Relaxed structures: Fm-3m NaBr(100) on Pnma Sb2S3(100)

8 cells of NaBr(100) on 3 of Sb2S3(100), with [010] along [001]; the film is strained by −2.2% and −4.8% in the plane and +1.5% along its normal. The learned potential PET-MAD placed the film on the substrate, for up to three pairs of terminations. DFT then relaxed up to 6 Å on each side of the interface, with the rest of the substrate held and the rest of the film rigid, and the same atoms of each slab alone.

The interface (56 Br, 56 Na, 72 S and 48 Sb atoms), relaxed in r2SCAN+rVV10:
232
Lattice="0 11.2201 0 -11.5166 0 0 0 0 56" pbc="T T F"
S -10.566 2.081 6.695
S -6.727 2.081 6.695
S -2.888 2.081 6.695
Sb -8.645 0.428 7.384
Sb -4.806 0.428 7.384
Sb -0.967 0.428 7.384
S -8.645 4.945 7.436
S -4.807 4.945 7.436
S -0.968 4.945 7.436
S -10.561 9.772 8.511
S -6.722 9.772 8.511
S -2.883 9.772 8.511
Sb -10.565 3.829 8.623
Sb -6.726 3.829 8.623
Sb -2.887 3.829 8.623
Sb -8.642 7.598 9.372
Sb -4.803 7.598 9.372
Sb -0.964 7.598 9.372
S -8.642 1.307 9.655
S -4.803 1.307 9.655
S -0.964 1.307 9.655
S -10.562 6.249 10.406
S -6.724 6.249 10.406
S -2.885 6.249 10.406
Sb -10.568 10.801 10.747
Sb -6.729 10.801 10.747
Sb -2.89 10.801 10.747
S -8.643 9.023 11.423
S -4.805 9.023 11.423
S -0.966 9.023 11.423
S -10.557 3.47 12.425
S -6.718 3.47 12.425
S -2.879 3.47 12.425
Sb -8.637 5.224 13.077
Sb -4.799 5.224 13.077
Sb -0.96 5.224 13.077
S -8.637 0.681 13.349
S -4.799 0.681 13.349
S -0.96 0.681 13.349
S -10.557 6.979 14.198
S -6.718 6.979 14.198
S -2.879 6.979 14.198
Sb -10.557 1.948 14.443
Sb -6.718 1.948 14.443
Sb -2.879 1.948 14.443
Sb -8.637 9.272 15.098
Sb -4.799 9.272 15.098
Sb -0.96 9.272 15.098
S -8.637 4.241 15.343
S -4.799 4.241 15.343
S -0.96 4.241 15.343
S -10.557 10.539 16.192
S -6.718 10.539 16.192
S -2.879 10.539 16.192
Sb -10.557 5.997 16.464
Sb -6.718 5.997 16.464
Sb -2.879 5.997 16.464
S -8.637 7.751 17.116
S -4.799 7.751 17.116
S -0.96 7.751 17.116
S -10.557 2.14 18.147
S -6.718 2.14 18.147
S -2.879 2.14 18.147
Sb -8.637 0.387 18.799
Sb -4.799 0.387 18.799
Sb -0.96 0.387 18.799
S -8.637 4.929 19.071
S -4.799 4.929 19.071
S -0.96 4.929 19.071
S -10.557 9.851 19.919
S -6.718 9.851 19.919
S -2.879 9.851 19.919
Sb -10.557 3.662 20.164
Sb -6.718 3.662 20.164
Sb -2.879 3.662 20.164
Sb -8.637 7.558 20.82
Sb -4.799 7.558 20.82
Sb -0.96 7.558 20.82
S -8.637 1.369 21.065
S -4.799 1.369 21.065
S -0.96 1.369 21.065
S -10.557 6.291 21.913
S -6.718 6.291 21.913
S -2.879 6.291 21.913
Sb -10.557 10.834 22.185
Sb -6.718 10.834 22.185
Sb -2.879 10.834 22.185
S -8.637 9.08 22.837
S -4.799 9.08 22.837
S -0.96 9.08 22.837
S -10.524 3.404 23.834
S -2.905 3.405 23.836
S -6.712 3.409 23.869
Sb -8.627 5.21 24.508
Sb -4.794 5.213 24.509
Sb -0.952 5.161 24.456
S -0.957 0.69 24.797
S -8.611 0.627 24.862
S -4.816 0.626 24.865
S -10.564 6.926 25.555
S -6.715 6.905 25.637
S -2.863 6.925 25.558
Sb -10.555 1.962 25.888
Sb -6.715 1.973 25.897
Sb -2.873 1.964 25.889
Sb -0.956 9.412 26.494
Sb -8.63 9.407 26.604
Sb -4.797 9.408 26.606
S -0.954 4.156 26.707
S -8.659 4.197 26.759
S -4.769 4.2 26.76
S -10.565 10.562 27.717
S -2.863 10.561 27.72
Sb -10.569 6.012 27.823
Sb -2.86 6.011 27.826
S -6.714 10.504 27.844
Sb -6.715 6.002 27.918
S -0.954 7.787 28.42
S -8.654 7.659 28.527
S -4.777 7.654 28.53
Br -9.608 4.043 30.915
Br -3.882 4.045 30.904
Br -0.986 1.158 31.092
Na -0.986 9.517 31.112
Na -6.743 9.588 31.065
Br -6.745 1.202 31.203
Na -9.629 1.202 31.275
Na -3.861 1.205 31.273
Na -0.988 3.912 31.387
Na -6.744 3.965 31.397
Br -9.633 9.637 31.401
Br -3.855 9.641 31.403
Br -0.988 6.672 31.532
Br -6.742 6.755 31.462
Na -9.61 6.853 31.474
Na -3.878 6.854 31.473
Na -0.988 1.135 34.2
Na -6.746 1.156 34.22
Br -9.629 1.218 34.258
Br -3.863 1.219 34.257
Br -0.988 3.942 34.301
Na -9.626 3.993 34.279
Br -6.746 3.972 34.3
Na -3.867 3.994 34.282
Na -9.623 9.612 34.299
Br -6.746 9.598 34.298
Na -3.869 9.613 34.3
Br -0.988 9.584 34.298
Br -9.622 6.774 34.364
Na -6.746 6.805 34.368
Br -3.87 6.774 34.364
Na -0.988 6.782 34.391
Na -9.626 1.177 37.297
Br -6.747 1.177 37.297
Na -3.868 1.177 37.297
Br -0.988 1.177 37.297
Br -9.626 3.982 37.297
Na -6.747 3.982 37.297
Br -3.868 3.982 37.297
Na -0.988 3.982 37.297
Na -9.626 6.787 37.297
Br -6.747 6.787 37.297
Na -3.868 6.787 37.297
Br -0.988 6.787 37.297
Br -9.626 9.592 37.297
Na -6.747 9.592 37.297
Br -3.868 9.592 37.297
Na -0.988 9.592 37.297
Br -9.626 1.177 40.285
Na -6.747 1.177 40.285
Br -3.868 1.177 40.285
Na -0.988 1.177 40.285
Na -9.626 3.982 40.285
Br -6.747 3.982 40.285
Na -3.868 3.982 40.285
Br -0.988 3.982 40.285
Br -9.626 6.787 40.285
Na -6.747 6.787 40.285
Br -3.868 6.787 40.285
Na -0.988 6.787 40.285
Na -9.626 9.592 40.285
Br -6.747 9.592 40.285
Na -3.868 9.592 40.285
Br -0.988 9.592 40.285
Na -9.626 1.177 43.273
Br -6.747 1.177 43.273
Na -3.868 1.177 43.273
Br -0.988 1.177 43.273
Br -9.626 3.982 43.273
Na -6.747 3.982 43.273
Br -3.868 3.982 43.273
Na -0.988 3.982 43.273
Na -9.626 6.787 43.273
Br -6.747 6.787 43.273
Na -3.868 6.787 43.273
Br -0.988 6.787 43.273
Br -9.626 9.592 43.273
Na -6.747 9.592 43.273
Br -3.868 9.592 43.273
Na -0.988 9.592 43.273
Br -9.62 1.179 46.241
Br -3.862 1.179 46.241
Br -6.741 3.984 46.241
Br -0.983 3.984 46.241
Br -9.62 6.789 46.241
Br -3.862 6.789 46.241
Br -6.741 9.594 46.241
Br -0.983 9.594 46.241
Na -6.737 1.181 46.282
Na -0.979 1.181 46.282
Na -9.616 3.986 46.282
Na -3.858 3.986 46.282
Na -6.737 6.791 46.282
Na -0.979 6.791 46.282
Na -9.616 9.596 46.282
Na -3.858 9.596 46.282
Na -9.62 1.179 49.171
Na -3.861 1.179 49.171
Na -6.74 3.984 49.171
Na -0.982 3.984 49.171
Na -9.62 6.789 49.171
Na -3.861 6.789 49.171
Na -6.74 9.594 49.171
Na -0.982 9.594 49.171
Br -6.74 1.178 49.327
Br -0.982 1.178 49.327
Br -9.619 3.983 49.327
Br -3.861 3.983 49.327
Br -6.74 6.788 49.327
Br -0.982 6.788 49.327
Br -9.619 9.593 49.327
Br -3.861 9.593 49.327

The strained slab of Fm-3m NaBr(100) alone (56 Br and 56 Na atoms), relaxed in r2SCAN+rVV10:
112
Lattice="0 11.2201 0 -11.5166 0 0 0 0 32" pbc="T T F"
Br -6.741 1.171 6.963
Br -0.983 1.172 6.961
Br -9.621 3.976 6.966
Br -3.863 3.978 6.963
Br -6.741 6.783 6.964
Br -0.986 6.782 6.965
Br -9.622 9.585 6.964
Br -3.864 9.589 6.964
Na -9.619 1.171 7.123
Na -3.866 1.175 7.125
Na -6.742 3.979 7.124
Na -0.984 3.978 7.125
Na -9.621 6.783 7.124
Na -3.866 6.785 7.125
Na -6.744 9.589 7.123
Na -0.983 9.589 7.127
Br -9.626 1.17 10.043
Na -6.745 1.171 9.991
Br -3.868 1.172 10.041
Na -0.99 1.171 9.985
Na -9.627 3.975 9.995
Br -6.746 3.975 10.043
Na -3.867 3.978 9.99
Br -0.989 3.976 10.04
Br -9.626 6.78 10.041
Na -6.748 6.782 9.999
Br -3.869 6.782 10.044
Na -0.99 6.782 9.99
Na -9.625 9.586 9.996
Br -6.746 9.586 10.043
Na -3.865 9.588 9.992
Br -0.987 9.586 10.043
Na -9.631 1.171 13.008
Br -6.751 1.171 13.008
Na -3.872 1.171 13.008
Br -0.993 1.171 13.008
Br -9.631 3.976 13.008
Na -6.751 3.976 13.008
Br -3.872 3.976 13.008
Na -0.993 3.976 13.008
Na -9.631 6.781 13.008
Br -6.751 6.781 13.008
Na -3.872 6.781 13.008
Br -0.993 6.781 13.008
Br -9.631 9.586 13.008
Na -6.751 9.586 13.008
Br -3.872 9.586 13.008
Na -0.993 9.586 13.008
Br -9.631 1.171 15.997
Na -6.751 1.171 15.997
Br -3.872 1.171 15.997
Na -0.993 1.171 15.997
Na -9.631 3.976 15.997
Br -6.751 3.976 15.997
Na -3.872 3.976 15.997
Br -0.993 3.976 15.997
Br -9.631 6.781 15.997
Na -6.751 6.781 15.997
Br -3.872 6.781 15.997
Na -0.993 6.781 15.997
Na -9.631 9.586 15.997
Br -6.751 9.586 15.997
Na -3.872 9.586 15.997
Br -0.993 9.586 15.997
Na -9.631 1.171 18.985
Br -6.751 1.171 18.985
Na -3.872 1.171 18.985
Br -0.993 1.171 18.985
Br -9.631 3.976 18.985
Na -6.751 3.976 18.985
Br -3.872 3.976 18.985
Na -0.993 3.976 18.985
Na -9.631 6.781 18.985
Br -6.751 6.781 18.985
Na -3.872 6.781 18.985
Br -0.993 6.781 18.985
Br -9.631 9.586 18.985
Na -6.751 9.586 18.985
Br -3.872 9.586 18.985
Na -0.993 9.586 18.985
Br -9.625 1.174 21.953
Na -6.742 1.176 21.994
Br -3.866 1.174 21.953
Na -0.983 1.176 21.994
Na -9.621 3.981 21.994
Br -6.746 3.979 21.953
Na -3.862 3.981 21.994
Br -0.987 3.979 21.953
Br -9.625 6.784 21.953
Na -6.742 6.786 21.994
Br -3.866 6.784 21.953
Na -0.983 6.786 21.994
Na -9.621 9.591 21.994
Br -6.746 9.589 21.953
Na -3.862 9.591 21.994
Br -0.987 9.589 21.953
Na -9.624 1.173 24.883
Na -3.866 1.173 24.883
Na -6.745 3.978 24.883
Na -0.987 3.978 24.883
Na -9.624 6.783 24.883
Na -3.866 6.783 24.883
Na -6.745 9.588 24.883
Na -0.987 9.588 24.883
Br -6.745 1.172 25.039
Br -0.987 1.172 25.039
Br -9.624 3.977 25.039
Br -3.866 3.977 25.039
Br -6.745 6.782 25.039
Br -0.987 6.782 25.039
Br -9.624 9.587 25.039
Br -3.866 9.587 25.039
